Relaxed structures: amorphous SiO2/HfO2 with an oxide layer of 50% Ba and 50% Zr

Each slab has the added oxide between SiO2 below and HfO2 above. Learned potentials melted, quenched and relaxed it. DFT then relaxed only its middle, for up to 12 steps.

A slab (Ba4Hf24O108Si24Zr4), relaxed in r2SCAN:
164
Lattice="10.5 0 0 0 10.5 0 0 0 30" pbc="T T F"
O 4.485 0.013 5.044
O 4.401 7.62 5.107
O 4.502 2.638 5.59
Si 3.951 9.093 5.643
O 2.312 8.982 5.684
O 3.802 5.15 5.786
Si 5.057 1.201 6.041
O 6.688 1.162 6.206
O 2.048 3.235 6.418
Si 3.596 3.694 6.435
Si 4.222 6.594 6.387
O 0.42 6.954 6.821
Si 1.615 8.083 6.893
O 10.227 4.294 7.044
O 8.996 0.065 7.093
O 5.656 6.439 7.13
O 4.698 9.013 7.107
O 8.428 6.353 7.319
O 2.917 7.122 7.302
Si 7.608 0.792 7.522
Si 0.862 3.185 7.519
O 4.47 0.941 7.558
Si 9.959 5.845 7.56
O 0.477 1.61 7.701
O 0.916 9.347 7.694
Si 10.395 0.1 7.955
O 4.059 3.789 7.982
Si 6.963 6.134 8.022
O 6.933 4.547 8.312
Si 5.059 10.08 8.255
O 8.03 2.126 8.393
O 6.671 10.283 8.421
O 1.39 3.783 8.945
O 10.094 6.023 9.181
O 6.869 7.282 9.189
Si 7.547 3.357 9.296
Si 2.993 3.984 9.291
O 10.12 10.479 9.558
O 4.603 9.893 9.749
O 2.937 5.518 9.776
O 8.892 3.887 10.048
O 2.178 0.013 10.342
O 6.501 2.742 10.374
Si 9.374 5.375 10.475
O 3.154 7.983 10.503
O 3.37 3.08 10.588
O 5.216 6.06 10.681
Si 6.633 6.831 10.716
Si 3.649 6.49 10.809
Si 3.429 9.57 10.783
Si 0.633 10.362 10.834
O 7.989 6.041 11.049
O 10.395 5.61 11.691
O 0.509 9.009 11.666
O 0.102 1.057 11.839
Si 6.525 2.009 11.843
O 6.444 7.914 11.924
O 6.776 0.393 11.986
Si 3.545 2.682 12.153
O 4.896 1.806 12.285
O 3.837 9.773 12.315
O 3.265 6.288 12.384
Ba 8.744 9.359 12.682
O 2.35 1.821 12.789
O 0.301 3.456 12.911
O 7.293 2.793 12.951
Si 0.748 1.923 13.071
O 3.804 3.919 13.137
Si 10.4 4.986 13.191
O 5.583 5.869 13.492
Si 6.18 7.366 13.489
Si 4.028 5.427 13.564
Ba 1.976 8.289 13.621
Zr 5.416 10.451 13.585
O 9.017 5.078 13.995
O 0.94 5.813 14.113
O 7.606 7.39 14.167
O 5.146 8.414 14.168
O 0.224 1.402 14.493
O 7.224 10.201 14.603
O 3.474 5.8 15.025
Ba 8.406 2.675 15.106
O 4.747 0.824 15.247
O 9.669 8.32 15.397
O 1.708 10.012 15.495
O 1.894 3.233 15.588
Zr 8.739 6.371 15.581
Hf 1.682 5.115 15.93
O 7.208 5.093 16.101
Hf 1.41 1.431 16.367
Zr 7.968 9.588 16.376
O 10.207 5.145 16.648
Ba 4.64 7.566 16.732
O 1.758 7.248 16.767
Hf 0.587 8.962 16.756
O 9.636 0.007 16.991
O 7.064 0.892 17.015
O 7.648 7.647 16.959
Hf 5.088 1.241 17.143
O 3.106 1.803 17.557
O 0.165 2.308 17.631
O 5.251 3.232 17.826
O 8.247 3.119 17.864
Hf 6.837 4.543 17.894
O 2.261 4.912 17.926
O 1.672 10.119 18.028
O 10.156 7.742 18.289
O 4.807 10.104 18.344
Hf 10.018 4.053 18.537
O 6.024 6.3 18.589
O 7.705 9.546 18.653
Zr 8.732 1.125 18.774
Hf 3.316 3.379 18.84
Hf 1.502 6.811 18.84
O 8.438 5.462 18.86
Hf 8.261 7.496 19.04
O 3.446 7.634 18.962
Hf 2.783 9.599 19.535
O 6.856 1.372 19.903
O 0.386 5.466 19.859
O 9.519 2.724 20.001
Hf 6.148 10.021 20.011
O 1.77 3.178 20.129
O 3.937 4.943 20.103
O 9.741 0.1 20.156
O 1.357 8.278 20.286
Hf 5.058 6.554 20.358
O 4.306 2.456 20.539
O 6.728 8.086 20.577
O 1.771 0.468 20.724
O 4.253 10.158 20.908
O 9.245 7.413 20.964
Hf 0.371 1.978 21.286
O 3.91 7.542 21.535
Hf 10.44 9.195 21.733
Hf 3.064 3.818 21.765
Hf 5.761 2.066 21.891
Hf 0.035 5.704 21.915
O 6.31 5.903 21.864
O 6.586 0.059 22.048
O 2.042 5.43 22.192
Hf 2.945 0.339 22.427
O 10.135 3.764 22.474
Hf 7.807 7.382 22.509
O 10.093 0.596 22.57
O 2.193 2.267 22.6
O 4.827 3.891 22.702
O 1.659 9.394 22.731
O 7.615 2.47 22.765
O 0.573 7.305 22.979
Hf 2.664 7.463 22.983
O 8.749 9.061 23.126
O 8.871 5.804 23.215
O 4.661 1.081 23.251
Hf 8.383 0.72 23.686
Hf 5.468 5.604 23.725
O 3.781 9.195 23.683
Hf 5.701 9.646 23.665
O 6.266 7.674 23.835
Hf 8.507 3.847 23.9
O 3.714 6.335 24.227
O 6.853 4.605 24.699
O 9.105 2.191 24.804
O 6.941 0.028 24.855

A slab (Ba4Hf24O108Si24Zr4), relaxed in r2SCAN:
164
Lattice="10.5 0 0 0 10.5 0 0 0 30" pbc="T T F"
O 0.985 2.749 5.435
O 1.237 5.369 5.562
O 4.037 5.784 5.633
O 2.121 0.061 5.809
O 10.129 0.573 5.81
O 2.299 7.861 5.787
O 9.185 4.072 6.018
Si 1.067 1.28 6.144
Si 0.334 4.105 6.132
O 6.572 4.59 6.121
Si 2.515 6.272 6.11
O 8.583 8.67 6.114
O 7.373 2.01 6.197
O 6.233 7.219 6.181
Si 5.492 5.781 6.447
Si 7.741 3.559 6.649
Si 1.964 9.177 6.684
Si 9.562 9.841 6.722
O 6.373 9.893 6.654
Si 7.108 8.425 6.813
Si 7.122 0.737 7.212
O 0.416 9.106 7.234
O 8.574 0.166 7.739
O 1.441 1.63 7.713
O 0.587 4.054 7.733
O 2.531 6.176 7.727
O 5.068 5.57 8.007
O 2.905 9.26 8.01
O 7.752 3.458 8.304
O 3.155 3.699 8.278
Si 1.657 3.068 8.449
O 7.347 8.009 8.373
O 6.284 1.317 8.469
Si 3.575 5.255 8.562
Si 6.89 2.552 9.384
Si 2.814 8.461 9.383
O 5.928 3.761 9.908
Si 7.672 7.74 9.941
O 1.34 8.267 9.926
O 1.361 3.145 10.021
O 3.082 5.363 10.097
O 4.06 8.005 10.127
O 7.127 6.245 10.191
O 9.3 7.842 10.191
O 7.551 1.921 10.75
Si 6.557 4.937 10.89
Si 2.268 4.129 10.971
Si 0.076 8.424 10.966
O 7.031 8.73 11.027
O 3.504 3.168 11.428
O 0.086 9.933 11.611
O 7.755 4.24 11.725
O 5.287 5.154 11.884
O 1.498 4.922 12.075
Si 7.403 2.702 12.223
Ba 3.309 6.949 12.45
O 0.52 7.78 12.438
Si 4.599 3.747 12.469
O 5.8 2.674 12.643
Si 6.676 8.874 12.619
O 5.313 9.709 12.713
Si 0.745 9.382 13.063
O 6.612 7.368 13.295
O 2.264 9.697 13.319
O 7.869 9.656 13.412
O 8.185 2.364 13.57
O 3.792 4.231 13.75
Ba 0.026 5.211 14.161
Zr 4.206 10.105 14.343
O 7.852 5.162 14.416
O 10.311 9.635 14.368
O 4.072 8.064 14.546
Si 7.332 6.667 14.624
Si 8.749 9.219 14.704
O 8.72 7.578 14.775
O 3.538 1.392 14.988
Zr 7.637 3.263 15.414
Hf 3.731 3.235 15.49
O 1.786 7.012 15.495
O 5.682 3.886 15.596
O 5.661 10.157 15.629
O 1.815 3.728 15.849
Si 3.303 7.475 15.814
O 6.46 6.75 15.97
O 9.427 3.517 16.218
O 8.415 9.775 16.168
O 3.835 5.981 16.258
O 7.097 1.867 16.805
O 0.05 5.818 16.751
O 3.406 8.565 16.982
Zr 1.935 5.293 17.133
Hf 5.621 5.347 17.123
Hf 6.69 10.386 17.263
Ba 0.286 1.716 17.453
O 3.921 3.809 17.533
Ba 0.184 8.311 17.457
O 7.378 4.383 17.56
Hf 9.379 4.799 18.007
O 8.241 0.566 18.617
O 5.661 9.223 18.623
O 5.119 6.452 18.734
O 8.861 6.584 18.724
O 2.307 6.675 18.686
O 5.528 1.237 18.797
Hf 7.282 2.521 18.837
O 0.946 4.516 18.831
O 2.355 1.584 18.88
Hf 3.749 8.215 18.989
O 9.148 3.1 19.09
O 1.967 9.322 19.086
Zr 3.978 2.669 19.316
O 5.891 3.792 19.666
O 9.799 9.045 19.782
Hf 2.167 0.237 20.418
O 3.441 4.286 20.388
Hf 1.872 5.623 20.383
Hf 8.935 0.176 20.48
Hf 5.313 5.516 20.523
Hf 8.799 7.468 20.454
Hf 5.731 10.35 20.453
O 3.941 9.448 20.596
O 7.423 9.231 20.777
O 0.272 1.022 20.851
O 7.209 1.435 20.871
O 3.636 6.763 20.915
O 3.833 1.437 20.985
O 7.04 6.522 20.966
O 0.174 6.645 20.966
O 1.938 0.14 22.612
O 5.447 0.143 22.61
O 8.948 0.142 22.605
O 1.936 5.391 22.614
O 5.446 5.396 22.61
O 8.943 5.396 22.616
O 1.941 2.664 22.812
O 5.444 2.667 22.802
O 8.942 2.67 22.803
O 1.951 7.917 22.809
O 5.45 7.92 22.8
O 8.954 7.917 22.808
Hf 0.19 1.549 23.095
Hf 3.694 1.552 23.097
Hf 7.195 1.552 23.091
Hf 0.2 6.8 23.102
Hf 3.7 6.803 23.095
Hf 7.2 6.803 23.096
Hf 1.942 4.135 24.197
Hf 5.445 4.137 24.191
Hf 8.942 4.136 24.197
Hf 1.951 9.385 24.197
Hf 5.453 9.385 24.192
Hf 8.953 9.388 24.193
O 0.194 0.174 24.567
O 3.697 0.176 24.565
O 7.204 0.176 24.561
O 0.188 2.983 24.624
O 3.696 2.987 24.622
O 7.192 2.986 24.62
O 0.194 5.425 24.574
O 3.692 5.427 24.563
O 7.191 5.428 24.569
O 0.205 8.232 24.629
O 3.706 8.235 24.624
O 7.2 8.236 24.622

A slab (Ba4Hf24O108Si24Zr4), relaxed in r2SCAN:
164
Lattice="10.5 0 0 0 10.5 0 0 0 29" pbc="T T F"
O 5.09 1.649 5.048
O 3.092 10.142 5.03
O 2.459 2.173 5.063
O 7.808 2.2 5.313
O 2.63 7.328 5.337
Si 3.602 1.123 5.533
O 10.441 2.784 5.628
O 6.095 4.151 5.574
O 2.141 4.635 5.721
O 9.418 0.23 5.791
Si 6.279 2.517 5.764
O 0.182 6.115 5.783
Si 3.26 8.761 5.88
Si 1.507 3.139 5.96
Si 9.194 1.832 6.089
Si 1.749 6.162 6.113
O 4.846 8.746 6.104
O 8.343 5.433 6.22
O 9.32 8.074 6.347
O 6.265 6.781 6.52
Si 6.777 5.261 6.565
O 7.219 9.412 6.643
Si 9.443 6.507 6.719
Si 8.832 9.543 6.744
Si 6.088 8.315 7.01
O 3.617 1.126 7.164
O 6.202 2.205 7.363
O 2.619 8.9 7.358
O 1.699 2.822 7.555
O 8.988 1.961 7.714
O 1.749 6.509 7.721
O 6.53 4.688 8.064
Si 3.077 2.262 8.191
O 9.324 9.931 8.242
O 4.138 3.494 8.291
Si 5.746 3.326 8.441
O 9.465 6.393 8.351
Si 2.61 7.685 8.433
O 5.972 8.357 8.643
O 3.969 6.852 8.746
Si 9.091 0.868 8.955
O 2.778 1.615 9.617
Si 5.181 7.412 9.65
O 2.261 8.555 9.737
O 10.375 1.144 9.895
O 6.005 2.868 9.947
Si 9.451 6.691 9.943
O 7.845 0.71 10.011
O 8.268 7.788 10.288
O 6.065 6.281 10.356
O 8.633 5.492 10.784
O 0.288 7.091 10.754
O 4.563 8.197 10.931
Si 7.466 6.601 11.121
Si 3.091 8.864 11.091
Si 2.906 1.415 11.21
Si 0.11 0.692 11.438
Si 5.623 2.878 11.534
O 3.355 10.382 11.46
Si 7.695 0.62 11.644
O 0.373 9.604 11.598
O 4.058 2.394 11.745
O 1.427 1.541 11.899
Si 0.624 8.054 12.081
O 9.206 0.984 12.244
O 6.664 1.763 12.167
O 5.841 4.284 12.208
O 2.298 8.004 12.216
O 7.187 9.709 12.245
O 7.205 7.038 12.641
Ba 4.303 6.16 12.954
O 0.016 7.606 13.441
Si 7.099 8.546 13.435
O 5.576 8.348 13.989
Ba 7.407 4.127 14.278
O 8.289 8.759 14.464
O 9.743 3.333 14.696
O 4.668 2.96 14.839
Ba 9.28 0.9 15.269
O 4.497 6.109 15.429
O 9.004 6.067 15.389
Zr 10.041 7.876 15.512
O 0.673 9.597 15.655
Zr 10.404 4.651 15.944
Zr 4.721 8.613 15.909
O 6.18 10.076 15.922
O 3.537 10.216 15.901
Hf 5.118 1.346 16.003
O 6.959 2.28 15.952
O 1.933 3.748 15.97
O 1.001 6.481 16.019
Hf 3.924 4.297 16.096
Ba 7.159 6.333 17.201
O 3.686 2.083 17.3
O 3.189 8.033 17.34
O 8.648 8.555 17.32
Hf 1.884 9.843 17.272
O 8.681 4.174 17.363
O 5.599 4.238 17.499
O 8.476 1.055 17.749
O 0.883 1.158 17.694
O 5.716 8.366 17.699
O 3.13 4.847 17.906
O 0.691 8.257 17.877
O 5.902 1.117 17.954
Hf 7.232 2.808 17.987
O 0.612 4.693 17.961
Zr 1.909 2.97 18.074
Hf 1.813 6.515 18.102
Hf 7.176 9.903 18.081
O 3.329 10.109 18.918
O 8.665 6.406 19.199
Hf 9.855 1.089 19.317
Hf 4.421 1.285 19.349
Hf 9.606 4.638 19.339
Hf 4.415 8.246 19.294
Hf 9.707 8.2 19.282
Hf 4.58 4.756 19.358
O 3.242 2.93 19.633
O 8.533 2.892 19.572
O 3.25 6.626 19.554
O 8.494 9.84 19.598
O 0.559 2.854 19.717
O 5.846 2.997 19.735
O 5.754 6.399 19.69
O 0.6 6.473 19.765
O 5.805 9.886 19.777
O 0.528 9.964 19.773
O 4.669 1.187 21.421
O 9.92 1.192 21.41
O 4.665 4.682 21.423
O 9.915 4.688 21.41
O 4.666 8.178 21.423
O 9.917 8.189 21.411
O 1.949 1.187 21.605
O 7.197 1.185 21.615
O 1.945 4.691 21.608
O 7.192 4.682 21.623
O 1.946 8.189 21.607
O 7.195 8.184 21.618
Hf 0.831 2.938 21.889
Hf 6.08 2.932 21.91
Hf 0.83 6.439 21.891
Hf 6.08 6.433 21.909
Hf 0.832 9.939 21.891
Hf 6.084 9.934 21.905
Hf 3.415 1.185 23.002
Hf 8.672 1.186 23
Hf 3.413 4.686 23.004
Hf 8.672 4.683 23.002
Hf 3.414 8.185 23.004
Hf 8.67 8.185 23.001
O 2.268 2.938 23.418
O 4.71 2.932 23.382
O 7.525 2.932 23.435
O 9.968 2.938 23.367
O 2.268 6.439 23.423
O 4.711 6.431 23.382
O 7.526 6.436 23.431
O 9.966 6.436 23.368
O 2.267 9.937 23.426
O 4.71 9.935 23.372
O 7.524 9.936 23.431
O 9.966 9.94 23.366

A slab (Ba4Hf24O108Si24Zr4), relaxed in r2SCAN:
164
Lattice="10.5 0 0 0 10.5 0 0 0 29" pbc="T T F"
O 4.387 8.602 5.014
O 2.157 7.042 5.154
O 7.006 9.18 5.179
O 1.742 9.541 5.232
O 4.971 0.527 5.424
O 9.665 8.575 5.441
Si 2.89 8.423 5.589
Si 5.517 9.542 5.731
O 10.315 5.756 5.833
O 5.868 2.868 5.868
O 2.182 4.626 5.893
O 7.888 6.806 5.937
O 10.125 0.453 5.961
O 8.047 4.34 6.038
Si 8.16 8.385 6.013
Si 1.388 6 6.131
Si 0.329 9.527 6.051
O 3.144 2.26 6.177
Si 4.702 1.822 6.335
O 0.4 2.81 6.352
Si 8.85 5.644 6.502
Si 1.938 3.24 6.656
Si 7.188 3.207 6.76
Si 9.874 1.693 6.933
O 8.286 2.009 6.916
O 3.113 8.473 7.206
O 5.635 9.435 7.344
O 8.072 8.752 7.607
O 0.643 9.047 7.589
O 1.496 6.551 7.662
O 4.987 1.571 7.928
O 8.966 5.626 8.126
Si 1.843 8.073 8.13
O 1.97 3.516 8.241
O 6.578 3.609 8.23
O 10.328 1.296 8.418
Si 6.776 9.222 8.471
Si 5.418 2.781 8.983
O 4.357 3.99 9.202
O 7.007 0.008 9.341
O 6.44 7.942 9.435
O 9.574 3.623 9.602
Si 2.808 3.79 9.615
Si 9.186 5.209 9.661
O 1.939 8.104 9.691
Si 9.873 2.043 9.815
O 5.951 2.108 10.381
O 7.8 5.714 10.373
O 2.977 2.444 10.487
Si 7.084 0.961 10.617
O 8.566 1.535 10.601
O 2.205 4.923 10.587
O 10.329 5.93 10.559
O 2.798 10.425 10.598
Si 6.944 7.048 10.689
O 0.562 1.611 10.787
Si 2.324 8.913 11.018
Si 2.095 1.284 11.13
O 3.611 8.101 11.542
Si 0.966 5.335 11.594
O 5.688 6.547 11.578
O 7.797 8.077 11.668
O 6.837 0.146 12.005
O 1.056 9.139 11.963
O 0.306 4.025 12.31
Si 4.717 7.461 12.51
O 2.132 1.333 12.748
Si 7.193 9.184 12.735
O 1.328 6.367 12.781
O 5.664 8.67 13.108
O 4.138 6.563 13.721
O 10.125 0.926 13.788
Zr 0.552 2.704 13.786
Zr 1.087 10.041 13.784
Ba 4.472 0.66 13.89
O 2.931 9.03 13.958
O 8.082 9.233 14.029
Ba 9.148 6.659 14.138
Zr 2.329 7.232 14.478
O 1.998 3.521 14.798
O 7.51 4.747 14.84
O 0.543 8.479 14.951
O 1.921 0.689 15.285
O 9.741 3.348 15.351
O 0.806 6.039 15.759
Si 8.16 3.682 15.867
Ba 5.246 5.447 15.904
O 7.258 2.297 16.046
Ba 9.01 0.255 16.054
O 4.502 1.204 16.27
Hf 1.324 4.208 16.545
O 2.804 7.51 16.512
O 9.152 7.793 16.88
Hf 0.761 7.758 16.983
Zr 2.585 0.838 17.118
O 3.082 4.374 17.3
O 8.249 4.414 17.329
O 1.035 2.279 17.412
O 0.879 9.741 17.563
Hf 5.771 1.911 17.691
O 6.122 7.337 17.69
O 5.673 3.882 17.847
O 3.703 9.788 18.05
O 7.551 9.873 18.078
O 0.456 4.614 18.417
Hf 7.935 7.884 18.376
O 3.844 2.018 18.592
Hf 4.405 7.892 18.576
O 7.636 2.18 18.764
O 0.508 7.418 18.972
Hf 7.483 4.14 19.174
Hf 3.913 4.175 19.218
O 3.849 6.144 19.157
Hf 0.546 2.537 19.337
O 8.453 6.135 19.421
O 5.771 0.805 19.546
O 1.843 0.868 19.519
O 9.781 0.912 19.532
Hf 0.555 9.677 19.587
Hf 3.856 0.216 19.828
Hf 7.776 0.374 19.755
Hf 10.35 5.722 19.857
O 9.03 8.95 20.043
O 9.357 3.699 20.143
O 5.34 8.751 20.068
O 2.139 3.551 20.156
O 5.699 3.766 20.204
O 2.355 8.959 20.188
O 0.422 4.889 21.777
O 3.922 4.89 21.779
O 7.424 4.887 21.778
O 0.43 10.14 21.773
O 3.929 10.135 21.774
O 7.424 10.139 21.776
O 0.423 2.364 21.971
O 3.926 2.362 21.965
O 7.421 2.361 21.969
O 0.42 7.613 21.972
O 3.923 7.611 21.975
O 7.427 7.609 21.966
Hf 2.174 3.479 22.257
Hf 5.672 3.481 22.259
Hf 9.172 3.479 22.26
Hf 2.173 8.726 22.257
Hf 5.676 8.727 22.258
Hf 9.173 8.729 22.257
Hf 0.425 0.891 23.358
Hf 3.926 0.891 23.356
Hf 7.422 0.893 23.36
Hf 0.418 6.141 23.363
Hf 3.92 6.141 23.364
Hf 7.424 6.143 23.361
O 2.171 4.845 23.733
O 5.67 4.849 23.734
O 9.171 4.849 23.733
O 2.178 10.096 23.728
O 5.677 10.098 23.731
O 9.177 10.102 23.725
O 2.177 2.037 23.781
O 5.671 2.042 23.787
O 9.171 2.042 23.787
O 2.167 7.288 23.787
O 5.676 7.29 23.785
O 9.169 7.293 23.792

A slab (Ba4Hf24O108Si24Zr4), relaxed in r2SCAN:
164
Lattice="10.5 0 0 0 10.5 0 0 0 29" pbc="T T F"
O 1.002 2.716 5.092
O 2.278 7.878 5.114
O 2.104 0.169 5.155
O 9.487 4.816 5.209
O 1.642 5.239 5.221
O 3.65 2.209 5.357
O 10.461 9.365 5.417
Si 0.465 4.179 5.634
Si 2.14 1.703 5.707
Si 1.547 9.244 5.696
O 4.192 6.049 5.799
Si 2.596 6.413 5.819
O 9.032 7.354 5.8
O 7.857 9.764 5.763
O 6.905 5.936 5.857
O 5.622 3.816 5.956
O 6.033 1.217 6.129
Si 8.516 5.862 6.071
Si 9.152 8.893 6.228
Si 4.952 2.414 6.305
Si 5.515 5.344 6.472
Si 6.982 0.121 6.831
O 0.287 3.91 7.224
O 2.01 1.713 7.343
O 1.738 9.137 7.299
O 2.138 6.531 7.374
O 8.753 5.523 7.635
O 6.092 9.52 7.661
O 8.085 0.843 7.815
O 4.447 2.524 7.856
O 9.304 9.105 7.864
O 5.449 5.414 8.108
O 3.814 0.083 8.223
Si 2.284 7.912 8.196
Si 9.769 4.477 8.325
Si 3.244 1.565 8.385
O 3.886 8.082 8.445
Si 4.805 9.402 8.632
Si 8.947 10.403 8.841
O 8.925 3.333 9.074
O 0.175 5.261 9.402
O 10.316 0.395 9.596
O 1.468 7.88 9.569
Si 5.422 5.197 9.746
O 2.673 2.012 9.788
O 7.987 10.102 10.124
O 4.058 4.398 10.223
O 6.817 4.416 10.211
O 5.319 9.395 10.151
Si 8.162 3.522 10.509
O 5.411 6.557 10.585
Ba 7.939 7.458 10.915
Si 0.205 5.154 11.01
O 7.859 2.117 11.146
Si 0.086 0.231 11.213
Si 1.367 7.837 11.191
Si 2.68 1.529 11.311
O 3.483 0.178 11.446
O 9.269 4.445 11.394
O 1.603 4.476 11.481
O 0.194 6.697 11.545
Si 7.737 0.442 11.628
Si 3.228 4.273 11.623
O 0.611 9.235 11.597
Si 4.982 10.099 11.576
O 6.055 0.775 11.792
O 1.173 1.292 11.766
O 2.739 7.505 11.883
O 9.358 0.58 12.163
O 3.345 2.716 12.169
Zr 4.67 6.96 12.614
O 7.613 9.551 12.589
O 3.919 5.054 12.831
O 4.876 9.069 12.778
O 6.661 7.077 12.871
Zr 6.565 8.744 14.187
Ba 4.893 2.444 14.445
O 4.93 7.278 14.651
Ba 0.114 10.366 14.785
O 6.367 0.251 14.926
O 2.667 1.48 15.341
Ba 1.465 3.991 15.568
O 9.565 3.417 15.65
O 7.594 8.065 15.654
O 2.369 6.459 15.838
O 2.236 9.116 15.807
O 10.453 7.813 16.076
O 4.143 4.211 16.179
Zr 4.385 6.334 16.347
Si 1.563 7.758 16.414
O 8.786 10.398 16.5
Hf 6.791 0.469 16.833
Zr 2.883 0.333 16.914
O 4.827 10.338 17.148
Hf 8.754 7.718 17.222
O 8.144 5.794 17.325
Hf 9.148 3.977 17.426
O 0.985 0.01 17.579
O 4.33 7.759 17.595
O 8.079 2.006 17.675
O 0.266 5.177 17.698
O 5.743 2.171 17.766
O 5.599 5.445 17.894
O 1.642 7.635 18.045
O 0.101 2.496 18.122
O 6.967 9.264 18.051
Hf 9.634 0.7 18.166
Hf 4.44 3.715 18.165
O 2.981 2.152 18.255
O 9.626 9.152 18.723
O 2.966 4.892 18.841
Hf 4.877 9.146 18.889
O 3.037 9.826 19.112
Hf 1.274 5.746 19.288
Hf 6.959 5.721 19.334
O 8.261 7.259 19.323
O 8.04 3.993 19.35
Hf 1.178 9.158 19.399
Hf 6.956 2.215 19.515
Hf 1.474 2.326 19.544
O 8.37 0.651 19.805
Hf 7.814 9.176 19.87
O 5.803 0.3 19.989
O 0.532 0.577 20.038
O 5.552 3.801 19.976
O 5.792 7.642 20.022
O 0.591 4.014 20.125
O 0.509 7.422 20.173
O 1.663 2.219 21.692
O 6.91 2.215 21.68
O 1.666 5.716 21.699
O 6.913 5.721 21.683
O 1.663 9.211 21.692
O 6.911 9.213 21.687
O 4.383 2.207 21.88
O 9.639 2.217 21.882
O 4.388 5.71 21.889
O 9.64 5.714 21.886
O 4.387 9.208 21.887
O 9.638 9.215 21.88
Hf 0.254 0.464 22.172
Hf 5.501 0.46 22.169
Hf 0.256 3.965 22.181
Hf 5.499 3.959 22.164
Hf 0.257 7.465 22.177
Hf 5.505 7.46 22.174
Hf 2.919 2.206 23.277
Hf 8.166 2.214 23.266
Hf 2.922 5.707 23.282
Hf 8.166 5.714 23.269
Hf 2.919 9.206 23.277
Hf 8.169 9.214 23.269
O 1.627 0.463 23.643
O 6.875 0.47 23.638
O 6.874 3.966 23.632
O 6.876 7.465 23.648
O 4.07 0.456 23.702
O 9.316 0.464 23.695
O 1.627 3.959 23.655
O 4.071 3.954 23.699
O 9.314 3.963 23.701
O 1.627 7.466 23.654
O 4.07 7.456 23.704
O 9.316 7.466 23.695

A slab (Ba4Hf24O108Si24Zr4), relaxed in r2SCAN:
164
Lattice="10.5 0 0 0 10.5 0 0 0 29" pbc="T T F"
O 3.56 4.599 5.011
O 1.228 3.155 5.214
O 5.62 2.829 5.338
O 6.222 5.467 5.265
O 1.014 5.761 5.364
O 0.452 0.403 5.609
O 6.392 0.08 5.722
Si 5.069 4.354 5.658
Si 2.032 4.522 5.663
O 8.871 6.285 5.679
O 6.923 8.059 5.787
O 0.21 8.219 5.869
Si 7.275 6.494 6.02
Si 0.953 1.858 6.175
Si 10.4 6.647 6.165
Si 6.131 1.59 6.29
Si 10.399 9.663 6.542
Si 7.186 9.444 6.601
O 8.786 9.761 6.712
O 2.431 1.623 6.785
O 7.603 1.926 6.849
O 10.278 2.245 7.229
O 4.848 4.446 7.265
O 2.263 4.556 7.275
O 5.017 1.381 7.443
O 8.531 4.134 7.605
O 7.056 6.276 7.612
Si 8.781 2.547 7.736
O 0.083 6.417 7.776
Si 3.51 1.493 7.977
O 0.661 9.747 7.987
O 6.623 9.384 8.136
Si 3.548 4.322 8.234
Si 7.683 5.137 8.543
O 3.064 0.186 8.786
O 3.448 2.837 8.881
Si 0.694 6.977 9.216
Si 1.696 9.87 9.203
O 8.589 2.354 9.333
O 6.648 4.172 9.37
O 3.87 5.27 9.488
O 1.828 8.212 9.46
O 8.752 5.471 9.737
Si 6.64 8.911 9.682
O 1.163 5.607 9.899
O 7.33 7.468 9.852
O 10.008 7.649 10.155
Si 7.388 3.045 10.292
O 0.986 0.257 10.385
O 5.201 8.711 10.378
O 6.542 1.643 10.499
Si 8.635 6.854 10.536
O 0.45 3.038 10.648
O 7.631 9.823 10.572
Si 1.032 4.519 11.136
Si 3.926 5.091 11.122
Si 0.305 1.512 11.24
Si 7.652 0.715 11.367
O 9.254 1.064 11.558
O 2.581 4.309 11.566
O 3.95 6.647 11.608
O 7.631 3.367 11.847
O 5.09 4.263 11.845
Si 4.783 8.021 11.811
O 8.508 6.792 12.125
O 0.278 5.239 12.334
O 3.829 9.069 12.543
O 1.101 1.615 12.641
Ba 0.818 7.842 12.741
O 6.824 0.772 12.769
O 6.091 7.708 12.777
Zr 5.731 2.666 12.89
O 3.843 1.891 13.178
Si 7.64 7.534 13.293
O 8.309 9.013 13.428
Si 2.338 1.59 13.74
O 2.222 0.041 14.301
Ba 10.157 3.814 14.39
O 2.869 7.406 14.443
Hf 3.717 9.302 14.563
Zr 7.328 10.316 14.617
O 7.884 6.784 14.688
O 6.085 2.927 14.809
O 1.893 2.552 14.938
O 8.429 1.364 15.064
O 5.373 10.171 15.191
O 0.111 7.956 15.528
O 1.257 5.297 16.123
Hf 1.856 7.226 16.094
O 7.745 9.305 16.292
Zr 7.402 2.511 16.438
Ba 3.783 3.662 16.42
O 8.563 4.074 16.45
Zr 8.704 7.542 16.464
O 3.089 9.061 16.513
Ba 0.814 0.256 16.918
O 3.196 1.278 17.677
O 7.187 6.637 17.703
O 6.264 1.093 17.77
O 8.966 1.352 17.79
O 6.411 3.71 17.84
O 9.753 6.382 17.922
O 2.483 6.611 17.912
O 9.493 8.953 17.938
Hf 4.448 10.206 17.88
Hf 0.982 5.102 18.195
O 2.144 3.586 18.391
Hf 8.102 4.835 18.392
O 6.041 9.021 18.376
Hf 7.819 10.082 18.405
O 9.967 3.889 18.715
O 3.517 9.193 19.177
Hf 6.384 7.382 19.535
Hf 2.889 2.122 19.551
Hf 9.522 2.162 19.61
Hf 6.078 2.397 19.559
Hf 9.805 7.693 19.622
O 4.428 3.407 19.684
Hf 2.67 7.564 19.678
O 0.961 8.673 19.726
O 4.589 0.866 19.938
O 0.914 1.344 19.855
O 7.848 3.406 19.877
O 7.998 8.677 19.922
O 0.955 6.079 20.03
O 4.56 6.574 19.987
O 7.925 0.836 20.062
O 7.977 6.094 20.064
O 2.72 2.069 21.71
O 6.222 2.073 21.708
O 9.713 2.076 21.712
O 2.735 7.318 21.704
O 6.229 7.322 21.704
O 9.721 7.323 21.71
O 2.728 4.791 21.903
O 6.228 4.794 21.906
O 9.728 4.797 21.913
O 2.724 10.043 21.899
O 6.228 10.046 21.898
O 9.726 10.046 21.902
Hf 0.975 0.659 22.193
Hf 4.476 0.66 22.188
Hf 7.976 0.665 22.191
Hf 0.98 5.907 22.193
Hf 4.479 5.91 22.19
Hf 7.976 5.913 22.196
Hf 2.726 3.323 23.296
Hf 6.224 3.323 23.296
Hf 9.723 3.324 23.3
Hf 2.73 8.572 23.288
Hf 6.229 8.575 23.288
Hf 9.727 8.576 23.293
O 0.97 2.027 23.666
O 4.475 2.029 23.663
O 7.969 2.031 23.668
O 0.98 4.469 23.726
O 4.474 4.473 23.721
O 7.974 4.474 23.725
O 0.985 7.278 23.66
O 4.483 7.28 23.661
O 7.973 7.282 23.668
O 0.978 9.718 23.719
O 4.477 9.722 23.713
O 7.979 9.725 23.716
